Relaxed structures: R-3m RbTmO2(0001) on F-43m GaAs(100)

10 cells of RbTmO2(0001) on 6 of GaAs(100), with [1-100] along [001]; the film is strained by −0.4% and −4.2% in the plane and +1.3% along its normal. The learned potential PET-MAD placed the film on the substrate, for up to three pairs of terminations. DFT then relaxed up to 6 Å on each side of the interface, with the rest of the substrate held and the rest of the film rigid, and the same atoms of each slab alone.

The interface (48 As, 48 Ga, 60 O, 30 Rb and 30 Tm atoms), relaxed in r2SCAN+rVV10:
216
Lattice="3.9949 3.9949 0 -11.9848 11.9848 0 0 0 56" pbc="T T F"
Ga 0.001 -0.001 6.55
Ga -3.994 3.994 6.55
Ga -7.989 7.989 6.55
As -0.006 2.286 6.645
As -0.003 5.702 6.644
As -4.001 6.281 6.645
As -3.998 9.697 6.644
As -7.996 10.276 6.645
As -7.993 13.692 6.644
Ga 1.994 1.995 8.152
Ga -2.001 5.99 8.152
Ga 1.993 5.991 8.151
Ga -5.996 9.985 8.152
Ga -2.002 9.986 8.151
Ga -5.997 13.981 8.151
As -2 3.992 9.6
As 1.999 3.991 9.599
As -5.995 7.987 9.6
As -1.996 7.986 9.599
As -9.99 11.982 9.6
As -5.991 11.981 9.599
Ga 0 0 11.007
Ga -3.995 3.995 11.007
Ga 0 3.995 11.007
Ga -7.99 7.99 11.007
Ga -3.995 7.99 11.007
Ga -7.99 11.985 11.007
As 0 1.998 12.42
As -3.995 5.992 12.42
As 0 5.992 12.42
As -7.99 9.987 12.42
As -3.995 9.987 12.42
As -7.99 13.982 12.42
Ga -1.997 1.998 13.832
Ga 1.997 1.997 13.832
Ga -5.992 5.992 13.832
Ga -1.997 5.992 13.832
Ga -9.987 9.987 13.832
Ga -5.992 9.987 13.832
As -1.997 3.995 15.245
As 1.997 3.995 15.245
As -5.992 7.99 15.245
As -1.997 7.99 15.245
As -9.987 11.985 15.245
As -5.992 11.985 15.245
Ga 0 0 16.657
Ga -3.995 3.995 16.657
Ga 0 3.995 16.657
Ga -7.99 7.99 16.657
Ga -3.995 7.99 16.657
Ga -7.99 11.985 16.657
As 0 1.998 18.07
As -3.995 5.992 18.07
As 0 5.992 18.07
As -7.99 9.987 18.07
As -3.995 9.987 18.07
As -7.99 13.982 18.07
Ga -1.997 1.998 19.482
Ga 1.998 1.998 19.482
Ga -5.992 5.992 19.482
Ga -1.997 5.992 19.482
Ga -9.987 9.987 19.482
Ga -5.992 9.987 19.482
As -1.997 3.995 20.894
As 1.997 3.995 20.894
As -5.992 7.99 20.894
As -1.997 7.99 20.894
As -9.987 11.985 20.894
As -5.992 11.985 20.894
Ga 0 0.002 22.316
Ga 0.001 3.993 22.305
Ga -7.99 7.992 22.308
Ga -3.995 7.989 22.299
Ga 0 7.986 22.312
Ga -7.991 11.99 22.303
As 0.002 2.006 23.738
As -3.994 5.998 23.721
As -0.002 5.983 23.732
As -7.989 9.997 23.722
As -3.997 9.981 23.718
As -7.992 13.977 23.735
Ga -2 2.001 25.181
Ga 1.998 1.999 25.189
Ga -2.003 5.991 25.173
Ga -9.982 9.985 25.171
Ga -5.99 9.989 25.162
Ga -2 9.988 25.157
As -2.303 3.998 26.699
As 2.289 4.005 26.707
As -6.292 7.989 26.669
As -1.706 7.998 26.675
As -10.274 11.973 26.697
As -5.685 11.981 26.683
Ga -0.007 4.002 26.809
Ga -3.999 7.991 26.791
Ga -7.98 11.979 26.804
Rb -7.833 15.82 30.15
Rb -4.59 4.659 30.154
Rb 1.757 6.219 30.154
Rb -9.4 9.457 30.156
Rb -3.06 11.003 30.157
O -0.336 1.738 32.045
O -2.727 4.134 32.049
O -5.129 6.534 32.046
O -7.526 8.928 32.047
O -9.921 11.328 32.048
O 0.539 5.008 32.141
O -1.856 7.408 32.135
O -4.258 9.8 32.148
O -6.65 12.201 32.134
O -9.05 14.596 32.143
Tm -0.833 3.636 33.139
Tm -3.228 6.035 33.14
Tm -5.629 8.429 33.139
Tm -8.023 10.829 33.14
Tm -10.421 13.224 33.138
Tm 2.351 4.423 33.263
Tm -0.045 6.821 33.259
Tm -2.442 9.217 33.26
Tm -4.841 11.615 33.262
Tm -7.236 14.013 33.259
O 0.993 3.065 34.347
O -1.404 5.464 34.346
O -3.8 7.858 34.346
O -6.2 10.258 34.347
O -8.593 12.654 34.346
O -2.16 2.31 34.393
O -4.555 4.707 34.392
O -6.954 7.104 34.394
O -9.35 9.502 34.392
O -11.747 11.898 34.393
Rb -0.336 1.738 36.463
Rb -2.732 4.134 36.463
Rb 0.463 4.933 36.463
Rb -5.129 6.531 36.463
Rb -1.934 7.33 36.463
Rb -7.526 8.928 36.463
Rb -4.33 9.727 36.463
Rb -9.923 11.325 36.463
Rb -6.727 12.124 36.463
Rb -9.124 14.521 36.463
O -0.858 3.613 38.579
O 2.338 4.412 38.579
O -3.255 6.01 38.579
O -0.059 6.809 38.579
O -5.652 8.407 38.579
O -2.456 9.206 38.579
O -8.049 10.804 38.579
O -4.853 11.603 38.579
O -10.446 13.201 38.579
O -7.25 14 38.579
Tm -2.2 2.27 39.734
Tm 0.996 3.069 39.734
Tm -4.597 4.667 39.734
Tm -1.401 5.466 39.734
Tm -6.994 7.064 39.734
Tm -3.798 7.863 39.734
Tm -9.391 9.461 39.734
Tm -6.195 10.26 39.734
Tm -11.788 11.858 39.734
Tm -8.592 12.657 39.734
O -0.347 1.727 40.89
O -2.744 4.123 40.89
O 0.452 4.923 40.89
O -5.141 6.521 40.89
O -1.945 7.32 40.89
O -7.538 8.918 40.89
O -4.342 9.716 40.89
O -9.935 11.314 40.89
O -6.739 12.113 40.89
O -9.136 14.51 40.89
Rb -0.868 3.602 43.005
Rb 2.328 4.401 43.005
Rb -3.265 5.999 43.005
Rb -0.069 6.798 43.005
Rb -5.662 8.396 43.005
Rb -2.466 9.195 43.005
Rb -8.059 10.793 43.005
Rb -4.863 11.592 43.005
Rb -10.456 13.19 43.005
Rb -7.26 13.989 43.005
O 0.999 3.073 45.114
O -1.398 5.47 45.114
O 1.749 6.222 45.063
O -3.795 7.867 45.114
O -0.647 8.619 45.063
O -6.192 10.264 45.114
O -3.044 11.016 45.063
O -8.589 12.661 45.114
O -5.441 13.413 45.063
O -7.838 15.81 45.063
Tm -0.362 1.71 46.239
Tm -2.759 4.107 46.239
Tm -5.156 6.503 46.239
Tm -7.553 8.9 46.239
Tm -9.95 11.297 46.239
Tm 0.428 4.896 46.374
Tm -1.969 7.293 46.374
Tm -4.366 9.69 46.374
Tm -6.763 12.087 46.374
Tm -9.16 14.484 46.374
O -0.95 3.521 47.421
O -3.347 5.918 47.421
O -5.744 8.315 47.421
O -8.141 10.712 47.421
O -10.538 13.109 47.421
O 2.323 4.396 47.516
O -0.074 6.793 47.516
O -2.471 9.19 47.516
O -4.868 11.587 47.516
O -7.265 13.984 47.516
Rb -2.174 2.289 49.384
Rb -4.571 4.686 49.384
Rb -6.968 7.083 49.384
Rb -9.365 9.48 49.384
Rb -11.762 11.877 49.384

The strained slab of R-3m RbTmO2(0001) alone (60 O, 30 Rb and 30 Tm atoms), relaxed in r2SCAN+rVV10:
120
Lattice="3.9949 3.9949 0 -11.9848 11.9848 0 0 0 33.6" pbc="T T F"
Rb 1.752 6.221 7.292
Rb -0.637 8.626 7.292
Rb -3.043 11.015 7.291
Rb -5.434 13.42 7.292
Rb -7.831 15.814 7.292
O -0.341 1.732 9.082
O -2.737 4.129 9.082
O -5.135 6.526 9.082
O -7.532 8.923 9.082
O -9.929 11.32 9.082
O 0.536 5.005 9.186
O -1.861 7.403 9.184
O -4.259 9.799 9.186
O -6.655 12.197 9.185
O -9.052 14.594 9.185
Tm -0.834 3.636 10.205
Tm -3.23 6.034 10.205
Tm -5.627 8.43 10.205
Tm -8.024 10.828 10.206
Tm -10.421 13.225 10.205
Tm 2.348 4.421 10.335
Tm -0.049 6.818 10.335
Tm -2.446 9.215 10.334
Tm -4.843 11.612 10.335
Tm -7.24 14.009 10.335
O -2.162 2.308 11.444
O 0.987 3.06 11.394
O -4.559 4.705 11.443
O -1.41 5.457 11.393
O -6.956 7.102 11.444
O -3.807 7.854 11.393
O -9.352 9.499 11.444
O -6.204 10.251 11.393
O -11.749 11.896 11.444
O -8.6 12.648 11.394
Rb -0.342 1.731 13.531
Rb -2.739 4.128 13.531
Rb 0.457 4.927 13.531
Rb -5.136 6.525 13.531
Rb -1.94 7.324 13.531
Rb -7.533 8.922 13.531
Rb -4.337 9.721 13.531
Rb -9.93 11.319 13.531
Rb -6.734 12.118 13.531
Rb -9.131 14.515 13.531
O -0.864 3.606 15.647
O 2.332 4.405 15.647
O -3.261 6.003 15.647
O -0.065 6.802 15.647
O -5.658 8.4 15.647
O -2.462 9.199 15.647
O -8.055 10.797 15.647
O -4.859 11.596 15.647
O -10.452 13.194 15.647
O -7.256 13.993 15.647
Tm -2.207 2.263 16.802
Tm 0.989 3.062 16.802
Tm -4.604 4.66 16.802
Tm -1.408 5.459 16.802
Tm -7.001 7.057 16.802
Tm -3.805 7.856 16.802
Tm -9.398 9.454 16.802
Tm -6.202 10.253 16.802
Tm -11.794 11.851 16.802
Tm -8.599 12.65 16.802
O -0.353 1.72 17.958
O -2.75 4.117 17.958
O 0.446 4.916 17.958
O -5.147 6.514 17.958
O -1.951 7.313 17.958
O -7.544 8.911 17.958
O -4.348 9.71 17.958
O -9.941 11.308 17.958
O -6.745 12.107 17.958
O -9.142 14.504 17.958
Rb -0.874 3.595 20.073
Rb 2.321 4.394 20.073
Rb -3.271 5.992 20.073
Rb -0.075 6.791 20.073
Rb -5.668 8.389 20.073
Rb -2.472 9.188 20.073
Rb -8.065 10.786 20.073
Rb -4.869 11.585 20.073
Rb -10.462 13.183 20.073
Rb -7.266 13.982 20.073
O 1.743 6.215 22.131
O -0.654 8.612 22.131
O -3.051 11.009 22.131
O -5.448 13.406 22.131
O -7.845 15.803 22.131
O 0.992 3.066 22.182
O -1.405 5.463 22.182
O -3.802 7.86 22.182
O -6.199 10.257 22.182
O -8.596 12.654 22.182
Tm -0.368 1.703 23.307
Tm -2.765 4.1 23.307
Tm -5.162 6.497 23.307
Tm -7.559 8.894 23.307
Tm -9.956 11.291 23.307
Tm 0.421 4.89 23.442
Tm -1.976 7.287 23.442
Tm -4.373 9.684 23.442
Tm -6.77 12.081 23.442
Tm -9.167 14.478 23.442
O -0.956 3.515 24.489
O -3.353 5.912 24.489
O -5.75 8.309 24.489
O -8.147 10.706 24.489
O -10.544 13.103 24.489
O 2.317 4.389 24.584
O -0.08 6.786 24.584
O -2.477 9.183 24.584
O -4.874 11.58 24.584
O -7.271 13.977 24.584
Rb -2.18 2.283 26.452
Rb -4.577 4.679 26.452
Rb -6.974 7.077 26.452
Rb -9.371 9.473 26.452
Rb -11.768 11.87 26.452

The interface (48 As, 48 Ga, 60 O, 30 Rb and 30 Tm atoms), relaxed in r2SCAN+rVV10:
216
Lattice="3.9949 3.9949 0 -11.9848 11.9848 0 0 0 57.6" pbc="T T F"
As 0.002 5.972 6.511
As -3.992 9.967 6.511
As -7.987 13.962 6.511
Ga -1.498 5.989 8.296
Ga 1.494 5.989 8.303
Ga -5.493 9.984 8.296
Ga -2.501 9.984 8.303
Ga -9.488 13.979 8.296
Ga -6.496 13.979 8.303
As -1.998 3.994 9.623
As 1.998 3.991 9.624
As -5.993 7.989 9.623
As -1.997 7.986 9.624
As -9.988 11.984 9.623
As -5.991 11.981 9.624
Ga 0 0.022 11.056
Ga -3.995 4.017 11.056
Ga -0.001 3.974 11.055
Ga -7.99 8.011 11.056
Ga -3.996 7.969 11.055
Ga -7.991 11.964 11.055
As 0 1.998 12.471
As -3.995 5.992 12.471
As 0 5.992 12.471
As -7.99 9.987 12.471
As -3.995 9.987 12.471
As -7.99 13.982 12.471
Ga -1.997 1.998 13.883
Ga 1.997 1.997 13.883
Ga -5.992 5.992 13.883
Ga -1.997 5.992 13.883
Ga -9.987 9.987 13.883
Ga -5.992 9.987 13.883
As -1.997 3.995 15.295
As 1.997 3.995 15.295
As -5.992 7.99 15.295
As -1.997 7.99 15.295
As -9.987 11.985 15.295
As -5.992 11.985 15.295
Ga 0 0 16.708
Ga -3.995 3.995 16.708
Ga 0 3.995 16.708
Ga -7.99 7.99 16.708
Ga -3.995 7.99 16.708
Ga -7.99 11.985 16.708
As 0 1.998 18.12
As -3.995 5.992 18.12
As 0 5.992 18.12
As -7.99 9.987 18.12
As -3.995 9.987 18.12
As -7.99 13.982 18.12
Ga -1.997 1.998 19.533
Ga 1.998 1.998 19.533
Ga -5.992 5.992 19.533
Ga -1.997 5.992 19.533
Ga -9.987 9.987 19.533
Ga -5.992 9.987 19.533
As -1.997 3.995 20.945
As 1.997 3.995 20.945
As -5.992 7.99 20.945
As -1.997 7.99 20.945
As -9.987 11.985 20.945
As -5.992 11.985 20.945
Ga 0 0 22.358
Ga -3.995 3.995 22.358
Ga 0 3.995 22.358
Ga -7.99 7.99 22.358
Ga -3.995 7.99 22.358
Ga -7.99 11.985 22.358
As -0.002 1.995 23.781
As -4.004 5.998 23.791
As -0.004 5.993 23.753
As -7.992 9.986 23.801
As -3.999 9.988 23.753
As -7.982 13.982 23.751
Ga -1.98 6.013 25.181
Ga 1.973 5.984 25.179
Ga -5.963 9.988 25.196
Ga -2.033 9.992 25.193
Ga -9.961 13.984 25.167
Ga -6.021 13.974 25.204
As -2.001 4.001 26.583
As 2.002 3.982 26.614
As -5.993 7.99 26.639
As -2.006 8.004 26.636
As -9.99 12.001 26.612
As -5.991 11.974 26.646
Ga 0.003 0.541 27.928
Ga -0.018 3.496 27.906
Ga -3.974 4.498 27.927
Ga -8.009 11.464 27.944
Ga -3.999 7.438 27.956
Ga -7.985 8.535 27.96
As -0.176 2.034 29.733
As -3.831 5.947 29.772
As -8.121 10.011 29.792
Rb 2.118 3.795 31.815
Rb -0.27 6.219 31.754
Rb -2.644 8.657 31.793
Rb -5.083 10.991 31.782
Rb -7.458 13.406 31.768
O 1.624 5.716 33.734
O -0.768 8.117 33.725
O -3.168 10.514 33.737
O -5.567 12.906 33.727
O -7.961 15.301 33.735
O 0.9 2.594 33.839
O -1.49 4.994 33.818
O -3.892 7.395 33.824
O -6.287 9.787 33.828
O -8.685 12.186 33.822
Tm -0.474 1.22 34.807
Tm -2.868 3.619 34.798
Tm -5.264 6.018 34.806
Tm -7.664 8.413 34.802
Tm -10.06 10.809 34.8
Tm 0.315 4.41 34.931
Tm -2.078 6.806 34.92
Tm -4.475 9.204 34.932
Tm -6.874 11.6 34.928
Tm -9.269 13.994 34.934
O -1.044 3.051 36.023
O -3.435 5.449 36.017
O -5.835 7.845 36.023
O -8.233 10.242 36.02
O -10.629 12.634 36.024
O 2.197 3.891 36.072
O -0.2 6.292 36.066
O -2.593 8.686 36.067
O -4.993 11.085 36.069
O -7.388 13.479 36.069
Rb 0.825 2.52 38.134
Rb -1.572 4.917 38.134
Rb 1.624 5.716 38.134
Rb -3.969 7.314 38.134
Rb -0.773 8.113 38.134
Rb -6.366 9.711 38.134
Rb -3.17 10.51 38.134
Rb -8.763 12.108 38.134
Rb -5.567 12.907 38.134
Rb -7.964 15.304 38.134
O -0.496 1.199 40.25
O -2.893 3.596 40.25
O 0.303 4.395 40.25
O -5.29 5.993 40.25
O -2.094 6.792 40.25
O -7.687 8.39 40.25
O -4.491 9.189 40.25
O -10.084 10.787 40.25
O -6.888 11.586 40.25
O -9.285 13.983 40.25
Tm -1.04 3.053 41.406
Tm 2.156 3.852 41.406
Tm -3.437 5.449 41.406
Tm -0.241 6.248 41.406
Tm -5.834 7.846 41.406
Tm -2.638 8.645 41.406
Tm -8.231 10.243 41.406
Tm -5.035 11.042 41.406
Tm -10.627 12.64 41.406
Tm -7.432 13.439 41.406
O 0.814 2.509 42.561
O -1.583 4.906 42.561
O 1.613 5.705 42.561
O -3.98 7.303 42.561
O -0.784 8.102 42.561
O -6.377 9.7 42.561
O -3.181 10.499 42.561
O -8.774 12.097 42.561
O -5.578 12.896 42.561
O -7.975 15.293 42.561
Rb -0.506 1.188 44.677
Rb -2.903 3.585 44.677
Rb 0.292 4.384 44.677
Rb -5.3 5.982 44.677
Rb -2.104 6.781 44.677
Rb -7.697 8.379 44.677
Rb -4.501 9.178 44.677
Rb -10.094 10.776 44.677
Rb -6.898 11.575 44.677
Rb -9.295 13.972 44.677
O 2.111 3.808 46.734
O -0.286 6.205 46.734
O -2.683 8.602 46.734
O -5.08 10.999 46.734
O -7.477 13.396 46.734
O -1.037 3.056 46.785
O -3.434 5.453 46.785
O -5.831 7.85 46.785
O -8.228 10.247 46.785
O -10.625 12.644 46.785
Tm 1.598 5.688 47.911
Tm -0.799 8.085 47.911
Tm -3.196 10.482 47.911
Tm -5.593 12.879 47.911
Tm -7.99 15.276 47.911
Tm 0.789 2.483 48.046
Tm -1.608 4.88 48.046
Tm -4.005 7.277 48.046
Tm -6.402 9.674 48.046
Tm -8.799 12.071 48.046
O -0.588 1.108 49.092
O -2.985 3.505 49.092
O -5.382 5.902 49.092
O -7.779 8.299 49.092
O -10.176 10.696 49.092
O 0.288 4.379 49.187
O -2.109 6.776 49.187
O -4.506 9.173 49.187
O -6.903 11.57 49.187
O -9.3 13.967 49.187
Rb 2.183 3.871 51.055
Rb -0.214 6.268 51.055
Rb -2.611 8.665 51.055
Rb -5.008 11.062 51.055
Rb -7.405 13.458 51.055
